Relaxed structures: P63/mmc InSe(0001) on P63/mmc SrIn2P2(0001)

7 cells of InSe(0001) on 7 of SrIn2P2(0001), with [4-510] along [5-4-10]; the film is strained by +2.0% and +2.0% in the plane and −1.2% along its normal. The learned potential PET-MAD placed the film on the substrate, for up to three pairs of terminations. DFT then relaxed up to 6 Å on each side of the interface, with the rest of the substrate held and the rest of the film rigid, and the same atoms of each slab alone.

The interface (84 In, 42 P, 42 Se and 21 Sr atoms), relaxed in r2SCAN+rVV10:
189
Lattice="-2.0538 10.6718 0 -8.2152 -7.1145 0 0 0 64" pbc="T T F"
In -8.216 -2.37 7.679
In -4.108 -2.37 7.679
In -6.162 1.188 7.679
In -2.054 1.188 7.679
In -8.216 4.745 7.679
In -4.108 4.745 7.679
In -2.054 8.302 7.679
P -8.215 -4.74 8.891
P -6.161 -1.183 8.891
P -2.054 -1.183 8.891
P -8.215 2.375 8.891
P -4.108 2.375 8.891
P -6.161 5.932 8.891
P -2.054 5.932 8.891
Sr -6.161 -3.556 10.819
Sr -8.215 0.002 10.819
Sr -4.107 0.002 10.819
Sr 0 0.002 10.819
Sr -6.161 3.559 10.819
Sr -2.054 3.559 10.819
Sr -4.107 7.116 10.819
P -8.215 -2.372 12.802
P -4.108 -2.372 12.802
P -6.161 1.186 12.802
P -2.054 1.186 12.802
P -8.215 4.743 12.802
P -4.108 4.743 12.802
P -2.054 8.3 12.802
In -8.215 -4.743 13.936
In -6.161 -1.186 13.936
In -2.054 -1.186 13.936
In -8.215 2.372 13.936
In -4.108 2.372 13.936
In -6.161 5.929 13.936
In -2.054 5.929 13.936
In -8.215 -4.743 16.715
In -6.161 -1.186 16.715
In -2.054 -1.186 16.715
In -8.215 2.372 16.715
In -4.108 2.372 16.715
In -6.161 5.929 16.715
In -2.054 5.929 16.715
P -8.215 -2.372 17.849
P -4.108 -2.372 17.849
P -6.161 1.186 17.849
P -2.054 1.186 17.849
P -8.215 4.743 17.849
P -4.108 4.743 17.849
P -2.054 8.3 17.849
Sr -6.161 -3.557 19.795
Sr -8.215 0 19.795
Sr -4.108 0 19.795
Sr 0 0 19.795
Sr -6.161 3.557 19.795
Sr -2.054 3.557 19.795
Sr -4.108 7.115 19.795
P -8.215 -4.743 21.741
P -6.161 -1.186 21.741
P -2.054 -1.186 21.741
P -8.215 2.372 21.741
P -4.108 2.372 21.741
P -6.161 5.929 21.741
P -2.054 5.929 21.741
In -8.215 -2.372 22.876
In -4.108 -2.372 22.876
In -6.161 1.186 22.876
In -2.054 1.186 22.876
In -8.215 4.743 22.876
In -4.108 4.743 22.876
In -2.054 8.3 22.876
In -8.215 -2.372 25.655
In -4.108 -2.372 25.655
In -6.161 1.186 25.655
In -2.054 1.186 25.655
In -8.215 4.743 25.655
In -4.108 4.743 25.655
In -2.054 8.3 25.655
P -8.215 -4.743 26.789
P -6.161 -1.186 26.789
P -2.054 -1.186 26.789
P -8.215 2.372 26.789
P -4.108 2.372 26.789
P -6.161 5.929 26.789
P -2.054 5.929 26.789
Sr -6.128 -3.558 28.725
Sr -8.215 -0.001 28.713
Sr -4.12 -0.007 28.703
Sr -10.258 3.55 28.697
Sr -6.168 3.582 28.727
Sr -2.049 3.573 28.707
Sr -4.118 7.089 28.733
P -8.178 -2.356 30.666
P -4.109 -2.373 30.713
P -6.186 1.204 30.698
P -2.053 1.183 30.735
P -8.207 4.732 30.691
P -4.09 4.755 30.724
P -2.049 8.268 30.69
In -8.172 -4.716 31.66
In -2.043 -1.225 31.668
In -4.136 2.395 31.673
In -6.163 -1.148 31.908
In -8.255 2.357 31.877
In -6.164 5.92 32.045
In -1.995 5.903 31.96
Se -8.266 -0.075 34.088
Se -8.652 -4.234 34.333
Se -4.33 1.736 34.343
Se -5.199 -2.237 34.416
Se -1.387 -1.068 34.352
Se -7.789 3.636 34.387
Se -3.529 5.615 34.503
In -6.241 5.893 35.063
In -7.943 -6.446 35.692
In -7.517 -2.123 35.679
In -3.657 -0.552 35.706
In -6.744 1.554 35.67
In -2.762 3.429 35.719
In -2.185 7.552 35.684
In -6.156 5.944 38.128
In -7.899 -6.258 38.492
In -7.313 -2.169 38.478
In -3.535 -0.668 38.497
In -6.763 1.901 38.46
In -2.935 3.421 38.501
In -2.345 7.449 38.48
Se -8.8 -4.047 39.651
Se -4.985 -2.523 39.651
Se -1.171 -0.998 39.651
Se -8.213 0.018 39.651
Se -4.399 1.543 39.651
Se -7.626 4.083 39.651
Se -3.812 5.608 39.651
Se -7.915 -6.25 42.762
Se -7.329 -2.184 42.762
Se -3.514 -0.66 42.762
Se -6.742 1.881 42.762
Se -2.928 3.406 42.762
Se -6.155 5.947 42.762
Se -2.341 7.471 42.762
In -8.796 -4.048 43.984
In -4.982 -2.524 43.984
In -1.168 -0.999 43.984
In -8.209 0.017 43.984
In -4.395 1.542 43.984
In -7.622 4.083 43.984
In -3.808 5.607 43.984
In -8.798 -4.047 46.78
In -4.984 -2.523 46.78
In -1.169 -0.998 46.78
In -8.211 0.018 46.78
In -4.397 1.543 46.78
In -7.624 4.084 46.78
In -3.81 5.608 46.78
Se -7.917 -6.249 48.004
Se -7.331 -2.184 48.004
Se -3.517 -0.659 48.004
Se -6.744 1.882 48.004
Se -2.93 3.406 48.004
Se -6.157 5.947 48.004
Se -2.343 7.472 48.004
Se -8.795 -4.048 51.117
Se -4.981 -2.524 51.117
Se -1.167 -0.999 51.117
Se -8.208 0.017 51.117
Se -4.394 1.542 51.117
Se -7.621 4.083 51.117
Se -3.807 5.607 51.117
In -7.915 -6.25 52.338
In -7.328 -2.184 52.338
In -3.514 -0.66 52.338
In -6.742 1.881 52.338
In -2.927 3.406 52.338
In -6.155 5.947 52.338
In -2.341 7.471 52.338
In -7.91 -6.244 55.139
In -7.323 -2.178 55.139
In -3.509 -0.654 55.139
In -6.736 1.887 55.139
In -2.922 3.412 55.139
In -6.149 5.953 55.139
In -2.335 7.477 55.139
Se -8.788 -4.042 56.362
Se -4.974 -2.518 56.362
Se -1.159 -0.993 56.362
Se -8.201 0.023 56.362
Se -4.387 1.548 56.362
Se -7.614 4.089 56.362
Se -3.8 5.613 56.362

The strained slab of P63/mmc InSe(0001) alone (42 In and 42 Se atoms), relaxed in r2SCAN+rVV10:
84
Lattice="-2.0538 10.6718 0 -8.2152 -7.1145 0 0 0 35.84" pbc="T T F"
Se -8.787 -4.051 6.943
Se -4.971 -2.528 6.944
Se -1.158 -1.003 6.943
Se -8.201 0.013 6.944
Se -4.386 1.539 6.944
Se -7.613 4.078 6.945
Se -3.798 5.603 6.944
In -7.907 -6.255 8.168
In -7.319 -2.189 8.168
In -3.506 -0.663 8.168
In -6.733 1.875 8.168
In -2.918 3.401 8.168
In -6.146 5.941 8.168
In -2.332 7.467 8.168
In -7.912 -6.252 10.966
In -7.326 -2.187 10.966
In -3.511 -0.662 10.966
In -6.739 1.878 10.966
In -2.924 3.403 10.966
In -6.152 5.944 10.966
In -2.337 7.469 10.966
Se -8.792 -4.05 12.185
Se -4.978 -2.526 12.185
Se -1.163 -1.001 12.185
Se -8.205 0.015 12.185
Se -4.391 1.54 12.185
Se -7.618 4.081 12.185
Se -3.804 5.605 12.185
Se -7.908 -6.253 15.296
Se -7.321 -2.187 15.296
Se -3.507 -0.663 15.296
Se -6.734 1.878 15.296
Se -2.92 3.403 15.296
Se -6.147 5.944 15.296
Se -2.333 7.468 15.296
In -8.788 -4.051 16.518
In -4.974 -2.526 16.518
In -1.16 -1.002 16.518
In -8.201 0.014 16.518
In -4.387 1.539 16.518
In -7.615 4.08 16.518
In -3.8 5.604 16.518
In -8.79 -4.05 19.314
In -4.976 -2.526 19.314
In -1.162 -1.001 19.314
In -8.203 0.015 19.314
In -4.389 1.54 19.314
In -7.617 4.081 19.314
In -3.802 5.605 19.314
Se -7.91 -6.252 20.539
Se -7.323 -2.186 20.539
Se -3.509 -0.662 20.539
Se -6.736 1.879 20.539
Se -2.922 3.404 20.539
Se -6.149 5.944 20.539
Se -2.335 7.469 20.539
Se -8.787 -4.051 23.651
Se -4.973 -2.526 23.651
Se -1.159 -1.002 23.651
Se -8.2 0.014 23.651
Se -4.386 1.539 23.651
Se -7.614 4.08 23.651
Se -3.8 5.604 23.651
In -7.907 -6.253 24.872
In -7.321 -2.187 24.872
In -3.506 -0.663 24.872
In -6.734 1.878 24.872
In -2.92 3.403 24.872
In -6.147 5.944 24.872
In -2.333 7.468 24.872
In -7.902 -6.247 27.673
In -7.315 -2.181 27.673
In -3.501 -0.657 27.673
In -6.728 1.884 27.673
In -2.914 3.409 27.673
In -6.141 5.95 27.673
In -2.327 7.474 27.673
Se -8.78 -4.045 28.897
Se -4.966 -2.521 28.897
Se -1.152 -0.996 28.897
Se -8.193 0.02 28.897
Se -4.379 1.545 28.897
Se -7.607 4.086 28.897
Se -3.792 5.61 28.897
